Relaxed surfaces of MoB2 (P63/mmc)

Miller indices refer to the conventional cell with roughly a = 2.9 Å, c = 7.7 Å. A slab's termination, or an adsorbate's site, needn't be the most stable one. Unless it was free, the lattice is the bulk crystal's, which may come from another functional.

A (10-11) slab (16 B and 8 Mo atoms), relaxed in r2SCAN:
24
Lattice="2.9225 0 0 1.4612 8.1265 0 0 0 23.5934" pbc="T T F"
B 1.331 6.608 7.89
Mo 2.793 4.936 8.056
B 1.331 2.998 8.239
Mo 2.793 0.831 8.394
B 2.793 7.157 8.515
B 2.793 2.967 9.208
B 1.331 2.002 9.741
B 2.793 5.973 10.063
Mo 1.331 4.203 10.422
Mo 1.331 0.008 10.735
B 1.331 6.327 11.074
B 1.331 2.14 11.52
B 2.793 1.256 12.073
B 1.331 5.195 12.519
Mo 2.793 3.388 12.857
Mo 1.331 7.32 13.17
B 2.793 5.55 13.53
B 2.793 1.394 13.852
B 1.331 0.429 14.385
B 2.793 4.365 15.077
Mo 1.331 2.565 15.198
B 2.793 0.398 15.353
Mo 2.793 6.587 15.536
B 1.331 4.914 15.702

A (10-11) slab with H2O added as an adsorbate (48 B, 2 H, 24 Mo and 1 O atoms), relaxed in r2SCAN with the first 36 atoms held:
75
Lattice="-8.7674 0 0 -4.3837 -8.1265 0 0 0 23.5934" pbc="T T F"
B -8.897 -1.518 6.64
B -5.975 -1.518 6.64
B -3.052 -1.518 6.64
Mo -10.358 -3.191 6.806
Mo -7.436 -3.191 6.806
Mo -4.513 -3.191 6.806
B -8.897 -5.128 6.989
B -5.975 -5.128 6.989
B -3.052 -5.128 6.989
Mo -10.358 -7.295 7.144
Mo -7.436 -7.295 7.144
Mo -4.513 -7.295 7.144
B -7.436 -0.969 7.265
B -4.513 -0.969 7.265
B -1.591 -0.969 7.265
B -10.358 -5.159 7.958
B -7.436 -5.159 7.958
B -4.513 -5.159 7.958
B -11.82 -6.125 8.491
B -8.897 -6.125 8.491
B -5.975 -6.125 8.491
B -7.436 -2.154 8.813
B -4.513 -2.154 8.813
B -1.591 -2.154 8.813
Mo -8.897 -3.923 9.172
Mo -5.975 -3.923 9.172
Mo -3.052 -3.923 9.172
Mo -11.82 -8.118 9.485
Mo -8.897 -8.118 9.485
Mo -5.975 -8.118 9.485
B -8.897 -1.799 9.824
B -5.975 -1.799 9.824
B -3.052 -1.799 9.824
B -11.82 -5.986 10.27
B -8.897 -5.986 10.27
B -5.975 -5.986 10.27
B -10.357 -6.868 10.825
B -7.436 -6.868 10.824
B -4.514 -6.868 10.824
B -8.896 -2.927 11.266
B -5.977 -2.927 11.266
B -3.053 -2.928 11.266
Mo -10.355 -4.737 11.609
Mo -7.437 -4.734 11.605
Mo -4.517 -4.739 11.61
Mo -8.899 -0.806 11.92
Mo -5.97 -0.804 11.917
Mo -3.054 -0.8 11.913
B -7.435 -2.573 12.283
B -4.513 -2.575 12.276
B -1.593 -2.577 12.278
B -10.361 -6.729 12.607
B -7.432 -6.734 12.603
B -4.508 -6.729 12.607
B -11.818 -7.7 13.128
B -8.895 -7.693 13.139
B -5.976 -7.695 13.139
B -10.343 -3.76 13.808
B -7.441 -3.753 13.817
B -4.523 -3.761 13.818
Mo -8.886 -5.537 13.942
Mo -5.98 -5.548 13.944
Mo -3.049 -5.587 13.979
B -10.353 -7.746 14.103
B -7.436 -7.737 14.109
B -4.518 -7.741 14.102
Mo -7.442 -1.55 14.295
Mo -4.524 -1.536 14.282
Mo -1.574 -1.545 14.284
B -3.051 -3.19 14.379
B -8.897 -3.241 14.522
B -5.977 -3.217 14.471
O -2.942 -5.44 16.299
H -11.024 -4.794 16.523
H -11.363 -6.296 16.586

A (10-11) slab with NH3 added as an adsorbate (48 B, 3 H, 24 Mo and 1 N atoms), relaxed in r2SCAN with the first 36 atoms held:
76
Lattice="-8.7674 0 0 -4.3837 -8.1265 0 0 0 23.5934" pbc="T T F"
B -8.897 -1.518 6.64
B -5.975 -1.518 6.64
B -3.052 -1.518 6.64
Mo -10.358 -3.191 6.806
Mo -7.436 -3.191 6.806
Mo -4.513 -3.191 6.806
B -8.897 -5.128 6.989
B -5.975 -5.128 6.989
B -3.052 -5.128 6.989
Mo -10.358 -7.295 7.144
Mo -7.436 -7.295 7.144
Mo -4.513 -7.295 7.144
B -7.436 -0.969 7.265
B -4.513 -0.969 7.265
B -1.591 -0.969 7.265
B -10.358 -5.159 7.958
B -7.436 -5.159 7.958
B -4.513 -5.159 7.958
B -11.82 -6.125 8.491
B -8.897 -6.125 8.491
B -5.975 -6.125 8.491
B -7.436 -2.154 8.813
B -4.513 -2.154 8.813
B -1.591 -2.154 8.813
Mo -8.897 -3.923 9.172
Mo -5.975 -3.923 9.172
Mo -3.052 -3.923 9.172
Mo -11.82 -8.118 9.485
Mo -8.897 -8.118 9.485
Mo -5.975 -8.118 9.485
B -8.897 -1.799 9.824
B -5.975 -1.799 9.824
B -3.052 -1.799 9.824
B -11.82 -5.986 10.27
B -8.897 -5.986 10.27
B -5.975 -5.986 10.27
B -10.358 -6.869 10.825
B -7.436 -6.868 10.824
B -4.514 -6.868 10.826
B -8.895 -2.927 11.265
B -5.978 -2.927 11.265
B -3.052 -2.928 11.264
Mo -10.354 -4.738 11.61
Mo -7.437 -4.733 11.602
Mo -4.518 -4.738 11.609
Mo -8.901 -0.805 11.919
Mo -5.972 -0.805 11.919
Mo -3.052 -0.8 11.911
B -7.436 -2.573 12.285
B -4.513 -2.577 12.276
B -1.592 -2.578 12.276
B -10.362 -6.732 12.61
B -7.438 -6.735 12.602
B -4.511 -6.731 12.61
B -11.82 -7.698 13.13
B -8.896 -7.695 13.141
B -5.977 -7.693 13.14
B -10.343 -3.762 13.804
B -7.437 -3.752 13.817
B -4.532 -3.761 13.803
Mo -8.885 -5.539 13.942
Mo -5.989 -5.538 13.941
Mo -3.054 -5.588 13.991
B -10.35 -7.751 14.105
B -7.436 -7.737 14.111
B -4.523 -7.749 14.105
Mo -7.437 -1.553 14.298
Mo -4.529 -1.544 14.283
Mo -1.577 -1.544 14.282
B -3.054 -3.196 14.364
B -8.899 -3.234 14.51
B -5.976 -3.235 14.51
N -3.06 -5.358 16.269
H -3.895 -4.879 16.59
H -11.022 -4.832 16.593
H -11.801 -6.278 16.696

A (20-21) slab (28 B and 14 Mo atoms), relaxed in r2SCAN:
42
Lattice="2.9225 0 0 1.4612 15.6507 0 0 0 23.0066" pbc="T T F"
B 1.471 6.907 7.465
Mo 1.471 9.233 7.775
Mo 2.932 5.279 7.954
B 2.932 7.52 8.024
B 1.471 11.577 8.221
B 2.932 10.843 8.445
B 1.471 3.457 8.491
B 1.471 14.775 8.846
Mo 2.932 1.468 8.959
Mo 2.932 13.101 9.024
B 2.932 15.395 9.364
B 2.932 3.628 9.483
B 2.933 6.671 9.767
Mo 2.932 8.947 10.027
B 1.471 2.759 10.159
B 2.933 11.229 10.405
Mo 1.471 5.034 10.452
B 1.471 7.228 10.669
B 2.933 14.39 11.014
B 1.471 10.437 11.075
Mo 1.472 0.957 11.437
Mo 1.471 12.648 11.533
B 1.472 3.168 11.895
B 1.471 14.865 11.956
B 1.472 6.377 12.301
Mo 1.472 8.571 12.518
B 2.933 2.376 12.565
B 1.472 10.845 12.811
Mo 2.934 4.658 12.943
B 2.933 6.934 13.203
B 2.933 9.977 13.487
B 1.472 13.861 13.606
Mo 2.934 0.504 13.946
Mo 2.933 12.136 14.011
B 2.933 14.48 14.124
B 2.933 2.762 14.525
B 1.472 10.148 14.479
B 1.472 2.028 14.749
B 2.933 6.084 14.946
Mo 2.933 8.326 15.016
Mo 1.472 4.371 15.195
B 1.472 6.698 15.505

A (20-21) slab with H2O added as an adsorbate (84 B, 2 H, 42 Mo and 1 O atoms), relaxed in r2SCAN with the first 63 atoms held:
129
Lattice="8.7674 0 0 1.4612 15.6507 0 0 0 23.0066" pbc="T T F"
B 1.471 6.907 6.215
B 4.393 6.907 6.215
B 7.316 6.907 6.215
Mo 1.471 9.233 6.525
Mo 4.393 9.233 6.525
Mo 7.316 9.233 6.525
Mo 2.932 5.279 6.704
Mo 5.855 5.279 6.704
Mo 8.777 5.279 6.704
B 2.932 7.52 6.774
B 5.855 7.52 6.774
B 8.777 7.52 6.774
B 1.471 11.577 6.971
B 4.393 11.577 6.971
B 7.316 11.577 6.971
B 1.471 3.457 7.241
B 4.393 3.457 7.241
B 7.316 3.457 7.241
B 2.932 10.843 7.195
B 5.854 10.843 7.195
B 8.777 10.843 7.195
B 1.471 14.775 7.596
B 4.393 14.775 7.596
B 7.316 14.775 7.596
Mo 2.932 1.468 7.709
Mo 5.854 1.468 7.709
Mo 8.777 1.468 7.709
Mo 2.932 13.101 7.774
Mo 5.854 13.101 7.774
Mo 8.777 13.101 7.774
B 2.932 15.395 8.114
B 5.854 15.395 8.114
B 8.777 15.395 8.114
B 2.932 3.628 8.233
B 5.855 3.628 8.233
B 8.777 3.628 8.233
B 2.933 6.671 8.517
B 5.855 6.671 8.517
B 8.777 6.671 8.517
Mo 2.932 8.947 8.777
Mo 5.854 8.947 8.777
Mo 8.777 8.947 8.777
B 1.471 2.759 8.909
B 4.393 2.759 8.909
B 7.316 2.759 8.909
Mo 1.471 5.034 9.202
Mo 4.393 5.034 9.202
Mo 7.316 5.034 9.202
B 2.933 11.229 9.155
B 5.855 11.229 9.155
B 8.777 11.229 9.155
B 1.471 7.228 9.419
B 4.393 7.228 9.419
B 7.316 7.228 9.419
B 1.471 10.437 9.825
B 4.394 10.437 9.825
B 7.316 10.437 9.825
B 2.933 14.39 9.764
B 5.855 14.39 9.764
B 8.778 14.39 9.764
Mo 1.472 0.957 10.187
Mo 4.394 0.957 10.187
Mo 7.317 0.957 10.187
Mo 1.471 12.648 10.285
Mo 4.393 12.648 10.284
Mo 7.316 12.648 10.284
B 1.467 3.167 10.644
B 4.393 3.171 10.642
B 7.318 3.168 10.644
B 1.472 14.865 10.709
B 4.394 14.864 10.707
B 7.316 14.864 10.707
B 1.471 6.377 11.05
B 4.392 6.377 11.053
B 7.314 6.378 11.05
B 2.933 2.382 11.317
B 5.854 2.381 11.318
B 8.777 2.37 11.316
Mo 1.468 8.571 11.267
Mo 4.392 8.571 11.267
Mo 7.315 8.571 11.267
B 1.47 10.844 11.562
B 4.392 10.843 11.561
B 7.314 10.844 11.562
Mo 2.933 4.659 11.693
Mo 5.854 4.659 11.694
Mo 8.777 4.658 11.689
B 2.932 6.93 11.955
B 5.852 6.93 11.955
B 8.776 6.934 11.95
B 2.931 9.973 12.239
B 5.853 9.973 12.24
B 8.776 9.975 12.238
B 1.47 13.859 12.356
B 4.392 13.86 12.353
B 7.314 13.86 12.357
Mo 2.928 0.504 12.694
Mo 5.853 0.504 12.694
Mo 8.774 0.505 12.706
Mo 2.932 12.136 12.763
Mo 5.852 12.137 12.763
Mo 8.776 12.136 12.761
B 2.93 14.478 12.874
B 5.853 14.48 12.879
B 8.776 14.479 12.873
B 1.469 10.143 13.231
B 4.392 10.148 13.231
B 7.315 10.143 13.231
B 2.927 2.779 13.255
B 5.855 2.779 13.254
B 8.774 2.757 13.289
B 4.391 2.032 13.427
B 1.473 2.031 13.517
B 7.308 2.031 13.519
B 2.936 6.077 13.679
B 5.846 6.077 13.681
B 8.775 6.088 13.698
Mo 2.933 8.323 13.767
Mo 5.848 8.323 13.767
Mo 8.775 8.325 13.773
Mo 1.455 4.37 13.946
Mo 7.326 4.371 13.947
Mo 4.391 4.376 13.999
B 1.473 6.698 14.25
B 4.391 6.694 14.271
B 7.309 6.698 14.25
H 3.638 2.881 16.234
H 5.173 2.881 16.212
O 4.405 3.464 16.171

A (20-21) slab with NH3 added as an adsorbate (84 B, 3 H, 42 Mo and 1 N atoms), relaxed in r2SCAN with the first 63 atoms held:
130
Lattice="8.7674 0 0 1.4612 15.6507 0 0 0 23.0066" pbc="T T F"
B 1.471 6.907 6.215
B 4.393 6.907 6.215
B 7.316 6.907 6.215
Mo 1.471 9.233 6.525
Mo 4.393 9.233 6.525
Mo 7.316 9.233 6.525
Mo 2.932 5.279 6.704
Mo 5.855 5.279 6.704
Mo 8.777 5.279 6.704
B 2.932 7.52 6.774
B 5.855 7.52 6.774
B 8.777 7.52 6.774
B 1.471 11.577 6.971
B 4.393 11.577 6.971
B 7.316 11.577 6.971
B 1.471 3.457 7.241
B 4.393 3.457 7.241
B 7.316 3.457 7.241
B 2.932 10.843 7.195
B 5.854 10.843 7.195
B 8.777 10.843 7.195
B 1.471 14.775 7.596
B 4.393 14.775 7.596
B 7.316 14.775 7.596
Mo 2.932 1.468 7.709
Mo 5.854 1.468 7.709
Mo 8.777 1.468 7.709
Mo 2.932 13.101 7.774
Mo 5.854 13.101 7.774
Mo 8.777 13.101 7.774
B 2.932 15.395 8.114
B 5.854 15.395 8.114
B 8.777 15.395 8.114
B 2.932 3.628 8.233
B 5.855 3.628 8.233
B 8.777 3.628 8.233
B 2.933 6.671 8.517
B 5.855 6.671 8.517
B 8.777 6.671 8.517
Mo 2.932 8.947 8.777
Mo 5.854 8.947 8.777
Mo 8.777 8.947 8.777
B 1.471 2.759 8.909
B 4.393 2.759 8.909
B 7.316 2.759 8.909
Mo 1.471 5.034 9.202
Mo 4.393 5.034 9.202
Mo 7.316 5.034 9.202
B 2.933 11.229 9.155
B 5.855 11.229 9.155
B 8.777 11.229 9.155
B 1.471 7.228 9.419
B 4.393 7.228 9.419
B 7.316 7.228 9.419
B 1.471 10.437 9.825
B 4.394 10.437 9.825
B 7.316 10.437 9.825
B 2.933 14.39 9.764
B 5.855 14.39 9.764
B 8.778 14.39 9.764
Mo 1.472 0.957 10.187
Mo 4.394 0.957 10.187
Mo 7.317 0.957 10.187
Mo 1.471 12.647 10.285
Mo 4.393 12.648 10.285
Mo 7.316 12.648 10.285
B 1.469 3.17 10.647
B 4.394 3.167 10.643
B 7.313 3.166 10.642
B 1.471 14.865 10.708
B 4.394 14.864 10.708
B 7.317 14.865 10.709
B 4.39 6.379 11.048
B 7.315 6.38 11.047
B 1.469 6.376 11.055
B 2.932 2.381 11.32
B 5.854 2.373 11.314
B 8.776 2.38 11.319
Mo 1.469 8.571 11.267
Mo 4.392 8.572 11.266
Mo 7.313 8.572 11.266
B 1.47 10.842 11.562
B 4.392 10.843 11.563
B 7.315 10.843 11.563
Mo 2.933 4.659 11.691
Mo 5.854 4.662 11.678
Mo 8.772 4.659 11.688
B 5.853 6.934 11.948
B 2.929 6.929 11.955
B 8.777 6.929 11.955
B 2.931 9.972 12.242
B 5.853 9.973 12.24
B 8.776 9.971 12.242
B 1.471 13.862 12.355
B 4.392 13.861 12.357
B 7.315 13.86 12.356
Mo 2.929 0.506 12.696
Mo 5.852 0.504 12.702
Mo 8.776 0.506 12.696
Mo 2.93 12.138 12.762
Mo 5.854 12.136 12.761
Mo 8.777 12.137 12.763
B 2.931 14.481 12.881
B 5.854 14.481 12.874
B 8.776 14.479 12.877
B 1.47 10.144 13.232
B 4.393 10.138 13.232
B 7.314 10.141 13.232
B 2.931 2.778 13.264
B 5.852 2.761 13.277
B 8.776 2.779 13.272
B 1.469 2.036 13.468
B 4.388 2.032 13.506
B 7.318 2.033 13.5
B 2.924 6.078 13.677
B 5.853 6.089 13.679
B 8.783 6.076 13.67
Mo 2.926 8.318 13.769
Mo 5.853 8.321 13.774
Mo 8.779 8.318 13.768
Mo 4.405 4.376 13.939
Mo 7.299 4.377 13.939
Mo 1.472 4.378 14.015
B 1.468 6.684 14.287
B 4.389 6.691 14.258
B 7.318 6.689 14.254
N 1.56 3.724 16.249
H 2.198 2.946 16.375
H 0.656 3.436 16.605
H 1.888 4.492 16.823

A (20-21) slab with NH3 added as an adsorbate (84 B, 3 H, 42 Mo and 1 N atoms), relaxed in r2SCAN with the first 63 atoms held:
130
Lattice="8.7674 0 0 1.4612 15.6507 0 0 0 23.0066" pbc="T T F"
B 1.471 6.907 6.215
B 4.393 6.907 6.215
B 7.316 6.907 6.215
Mo 1.471 9.233 6.525
Mo 4.393 9.233 6.525
Mo 7.316 9.233 6.525
Mo 2.932 5.279 6.704
Mo 5.855 5.279 6.704
Mo 8.777 5.279 6.704
B 2.932 7.52 6.774
B 5.855 7.52 6.774
B 8.777 7.52 6.774
B 1.471 11.577 6.971
B 4.393 11.577 6.971
B 7.316 11.577 6.971
B 1.471 3.457 7.241
B 4.393 3.457 7.241
B 7.316 3.457 7.241
B 2.932 10.843 7.195
B 5.854 10.843 7.195
B 8.777 10.843 7.195
B 1.471 14.775 7.596
B 4.393 14.775 7.596
B 7.316 14.775 7.596
Mo 2.932 1.468 7.709
Mo 5.854 1.468 7.709
Mo 8.777 1.468 7.709
Mo 2.932 13.101 7.774
Mo 5.854 13.101 7.774
Mo 8.777 13.101 7.774
B 2.932 15.395 8.114
B 5.854 15.395 8.114
B 8.777 15.395 8.114
B 2.932 3.628 8.233
B 5.855 3.628 8.233
B 8.777 3.628 8.233
B 2.933 6.671 8.517
B 5.855 6.671 8.517
B 8.777 6.671 8.517
Mo 2.932 8.947 8.777
Mo 5.854 8.947 8.777
Mo 8.777 8.947 8.777
B 1.471 2.759 8.909
B 4.393 2.759 8.909
B 7.316 2.759 8.909
Mo 1.471 5.034 9.202
Mo 4.393 5.034 9.202
Mo 7.316 5.034 9.202
B 2.933 11.229 9.155
B 5.855 11.229 9.155
B 8.777 11.229 9.155
B 1.471 7.228 9.419
B 4.393 7.228 9.419
B 7.316 7.228 9.419
B 1.471 10.437 9.825
B 4.394 10.437 9.825
B 7.316 10.437 9.825
B 2.933 14.39 9.764
B 5.855 14.39 9.764
B 8.778 14.39 9.764
Mo 1.472 0.957 10.187
Mo 4.394 0.957 10.187
Mo 7.317 0.957 10.187
Mo 1.472 12.649 10.28
Mo 4.392 12.649 10.281
Mo 7.315 12.65 10.283
B 1.47 3.164 10.646
B 4.391 3.167 10.646
B 7.317 3.167 10.645
B 1.471 14.863 10.701
B 4.394 14.863 10.701
B 7.316 14.866 10.708
B 1.47 6.379 11.047
B 4.394 6.378 11.053
B 7.312 6.378 11.053
B 2.932 2.375 11.34
B 5.855 2.375 11.317
B 8.778 2.376 11.34
Mo 1.469 8.573 11.267
Mo 4.391 8.572 11.267
Mo 7.314 8.573 11.267
B 1.47 10.847 11.56
B 4.392 10.846 11.562
B 7.315 10.847 11.563
Mo 2.925 4.654 11.695
Mo 5.855 4.658 11.705
Mo 8.785 4.654 11.694
B 2.932 6.935 11.949
B 8.775 6.935 11.949
B 5.853 6.935 11.955
B 2.93 9.978 12.239
B 5.853 9.977 12.24
B 8.776 9.979 12.238
B 1.477 13.867 12.338
B 4.385 13.867 12.339
B 7.314 13.862 12.356
Mo 2.936 0.499 12.683
Mo 5.852 0.51 12.699
Mo 8.768 0.499 12.682
Mo 2.932 12.142 12.762
Mo 5.851 12.14 12.763
Mo 8.779 12.141 12.761
B 2.931 14.484 12.912
B 5.849 14.482 12.863
B 8.779 14.482 12.861
B 2.889 2.738 13.244
B 8.815 2.738 13.24
B 7.315 10.147 13.232
B 1.47 10.154 13.232
B 4.391 10.152 13.233
B 5.852 2.76 13.29
B 4.377 2.035 13.502
B 7.328 2.035 13.502
B 2.935 6.092 13.691
B 5.852 6.079 13.714
B 8.769 6.092 13.687
B 1.468 1.983 13.848
Mo 2.934 8.331 13.77
Mo 5.852 8.324 13.77
Mo 8.771 8.329 13.77
Mo 1.468 4.403 13.926
Mo 4.384 4.364 13.955
Mo 7.318 4.363 13.953
B 1.468 6.704 14.245
B 4.392 6.7 14.26
B 7.313 6.701 14.26
N 1.461 1.567 15.433
H 1.493 0.553 15.538
H 0.611 1.904 15.885
H 2.273 1.959 15.912

A (10-10) slab (16 B and 8 Mo atoms), relaxed in r2SCAN:
24
Lattice="2.9225 0 0 0 7.7223 0 0 0 23.0164" pbc="T T F"
Mo 1.461 1.931 7.518
B 1.461 4.211 7.581
B 1.461 7.372 7.581
B 0 0.318 7.986
B 0 3.543 7.986
Mo 0 5.792 8.146
Mo 0 1.931 9.821
B 0 4.201 9.853
B 0 7.382 9.853
B 1.461 0.315 10.659
B 1.461 3.546 10.659
Mo 1.461 5.792 10.669
Mo 1.461 1.931 12.347
B 1.461 4.177 12.358
B 1.461 7.407 12.358
B 0 0.34 13.163
B 0 3.521 13.163
Mo 0 5.792 13.195
Mo 0 1.931 14.87
B 0 4.179 15.03
B 0 7.404 15.03
B 1.461 0.35 15.435
B 1.461 3.511 15.435
Mo 1.461 5.792 15.498

A (10-10) slab with H2O added as an adsorbate (48 B, 2 H, 24 Mo and 1 O atoms), relaxed in r2SCAN with the first 36 atoms held:
75
Lattice="2.9225 7.7223 0 -8.7674 0 0 0 0 23.0164" pbc="T T F"
Mo -7.306 1.931 6.268
Mo -4.384 1.931 6.268
Mo -1.461 1.931 6.268
B -4.384 4.211 6.331
B -1.461 4.211 6.331
B 1.461 4.211 6.331
B -4.384 7.372 6.331
B -1.461 7.372 6.331
B 1.461 7.372 6.331
B -5.845 0.318 6.736
B -2.922 0.318 6.736
B 0 0.318 6.736
B -5.845 3.543 6.736
B -2.922 3.543 6.736
B 0 3.543 6.736
Mo -5.845 5.792 6.896
Mo -2.922 5.792 6.896
Mo 0 5.792 6.896
Mo -5.845 1.931 8.571
Mo -2.922 1.931 8.571
Mo 0 1.931 8.571
B -5.845 4.201 8.603
B -2.922 4.201 8.603
B 0 4.201 8.603
B -5.845 7.382 8.603
B -2.922 7.382 8.603
B 0 7.382 8.603
B -7.306 0.315 9.409
B -4.384 0.315 9.409
B -1.461 0.315 9.409
B -7.306 3.546 9.409
B -4.384 3.546 9.409
B -1.461 3.546 9.409
Mo -4.384 5.792 9.419
Mo -1.461 5.792 9.419
Mo 1.461 5.792 9.419
Mo -7.307 1.93 11.101
Mo -4.382 1.932 11.102
Mo -1.462 1.931 11.101
B -4.386 4.173 11.1
B -1.458 4.176 11.112
B 1.458 4.175 11.112
B -4.381 7.411 11.1
B -1.458 7.408 11.112
B 1.458 7.408 11.112
B -5.841 0.341 11.917
B -2.922 0.324 11.942
B -0.004 0.336 11.915
B -5.849 3.521 11.918
B -2.918 3.526 11.916
B 0 3.538 11.942
Mo -5.843 5.79 11.925
Mo -2.925 5.794 11.926
Mo 0 5.792 11.958
Mo -5.845 1.931 13.626
Mo -2.916 1.925 13.63
Mo -0.006 1.937 13.627
B 0.002 4.196 13.691
B -0.001 7.388 13.693
B -5.869 4.183 13.753
B -2.901 4.184 13.762
B -5.866 7.4 13.762
B -2.899 7.4 13.759
B -7.308 0.341 14.129
B -4.382 3.521 14.127
B -1.475 0.331 14.246
B -1.447 3.531 14.243
Mo -4.384 5.792 14.157
B -4.369 0.337 14.258
B -7.32 3.524 14.258
Mo -1.469 5.798 14.383
Mo 1.47 5.786 14.383
O 0.001 5.795 16.257
H 0.005 5.007 16.815
H -0.001 6.595 16.798

A (10-10) slab with H2O added as an adsorbate (48 B, 2 H, 24 Mo and 1 O atoms), relaxed in r2SCAN with the first 36 atoms held:
75
Lattice="2.9225 7.7223 0 -8.7674 0 0 0 0 23.0164" pbc="T T F"
Mo -7.306 1.931 6.268
Mo -4.384 1.931 6.268
Mo -1.461 1.931 6.268
B -4.384 4.211 6.331
B -1.461 4.211 6.331
B 1.461 4.211 6.331
B -4.384 7.372 6.331
B -1.461 7.372 6.331
B 1.461 7.372 6.331
B -5.845 0.318 6.736
B -2.922 0.318 6.736
B 0 0.318 6.736
B -5.845 3.543 6.736
B -2.922 3.543 6.736
B 0 3.543 6.736
Mo -5.845 5.792 6.896
Mo -2.922 5.792 6.896
Mo 0 5.792 6.896
Mo -5.845 1.931 8.571
Mo -2.922 1.931 8.571
Mo 0 1.931 8.571
B -5.845 4.201 8.603
B -2.922 4.201 8.603
B 0 4.201 8.603
B -5.845 7.382 8.603
B -2.922 7.382 8.603
B 0 7.382 8.603
B -7.306 0.315 9.409
B -4.384 0.315 9.409
B -1.461 0.315 9.409
B -7.306 3.546 9.409
B -4.384 3.546 9.409
B -1.461 3.546 9.409
Mo -4.384 5.792 9.419
Mo -1.461 5.792 9.419
Mo 1.461 5.792 9.419
Mo -7.306 1.93 11.097
Mo -4.383 1.93 11.098
Mo -1.46 1.931 11.099
B -4.383 4.173 11.105
B -1.459 4.175 11.108
B 1.461 4.176 11.112
B -4.382 7.41 11.105
B -1.458 7.409 11.108
B 1.463 7.408 11.113
B -5.844 0.343 11.914
B -2.921 0.335 11.926
B 0 0.336 11.92
B -5.845 3.525 11.92
B -2.921 3.518 11.916
B 0.002 3.526 11.924
Mo -5.841 5.791 11.934
Mo -2.92 5.791 11.937
Mo 0.006 5.792 11.947
Mo -5.853 1.932 13.624
Mo -2.927 1.926 13.63
Mo -0.009 1.932 13.621
B -5.863 4.191 13.754
B -2.929 4.176 13.775
B -0.005 4.19 13.763
B -5.861 7.393 13.758
B -2.929 7.407 13.772
B -0.002 7.392 13.755
B -7.321 0.347 14.17
B -4.388 0.342 14.202
B -1.469 0.341 14.207
B -7.314 3.515 14.196
B -4.397 3.518 14.17
B -1.465 3.516 14.199
Mo -4.384 5.793 14.23
Mo -1.484 5.792 14.246
Mo 1.449 5.793 14.34
O 1.101 5.764 16.672
H 0.561 4.99 16.873
H 0.555 6.53 16.888

A (10-10) slab with NH3 added as an adsorbate (48 B, 3 H, 24 Mo and 1 N atoms), relaxed in r2SCAN with the first 36 atoms held:
76
Lattice="2.9225 7.7223 0 -8.7674 0 0 0 0 23.0164" pbc="T T F"
Mo -7.306 1.931 6.268
Mo -4.384 1.931 6.268
Mo -1.461 1.931 6.268
B -4.384 4.211 6.331
B -1.461 4.211 6.331
B 1.461 4.211 6.331
B -4.384 7.372 6.331
B -1.461 7.372 6.331
B 1.461 7.372 6.331
B -5.845 0.318 6.736
B -2.922 0.318 6.736
B 0 0.318 6.736
B -5.845 3.543 6.736
B -2.922 3.543 6.736
B 0 3.543 6.736
Mo -5.845 5.792 6.896
Mo -2.922 5.792 6.896
Mo 0 5.792 6.896
Mo -5.845 1.931 8.571
Mo -2.922 1.931 8.571
Mo 0 1.931 8.571
B -5.845 4.201 8.603
B -2.922 4.201 8.603
B 0 4.201 8.603
B -5.845 7.382 8.603
B -2.922 7.382 8.603
B 0 7.382 8.603
B -7.306 0.315 9.409
B -4.384 0.315 9.409
B -1.461 0.315 9.409
B -7.306 3.546 9.409
B -4.384 3.546 9.409
B -1.461 3.546 9.409
Mo -4.384 5.792 9.419
Mo -1.461 5.792 9.419
Mo 1.461 5.792 9.419
Mo -7.308 1.93 11.098
Mo -4.383 1.929 11.099
Mo -1.46 1.929 11.094
B -4.387 4.174 11.107
B -1.462 4.177 11.105
B 1.463 4.174 11.107
B -4.38 7.408 11.108
B -1.461 7.408 11.114
B 1.459 7.408 11.108
B -5.844 0.337 11.925
B -2.924 0.335 11.924
B 0 0.341 11.912
B -5.845 3.515 11.919
B -2.92 3.529 11.919
B -0.001 3.532 11.92
Mo -5.845 5.788 11.943
Mo -2.922 5.791 11.943
Mo 0 5.79 11.943
Mo -5.839 1.931 13.63
Mo -2.93 1.931 13.615
Mo 0.003 1.932 13.623
B -2.928 4.204 13.744
B 0.006 4.204 13.745
B -5.847 4.175 13.791
B -5.846 7.411 13.779
B -2.911 7.391 13.753
B -0.008 7.394 13.751
B -1.461 3.515 14.075
B -7.299 0.347 14.168
B -4.384 0.339 14.231
B -1.468 0.353 14.187
B -7.313 3.519 14.214
B -4.376 3.524 14.205
Mo -4.402 5.795 14.252
Mo 1.479 5.797 14.256
Mo -1.459 5.809 14.351
N -1.448 5.162 16.579
H -2.276 4.609 16.779
H -0.638 4.58 16.763
H -1.428 5.947 17.22
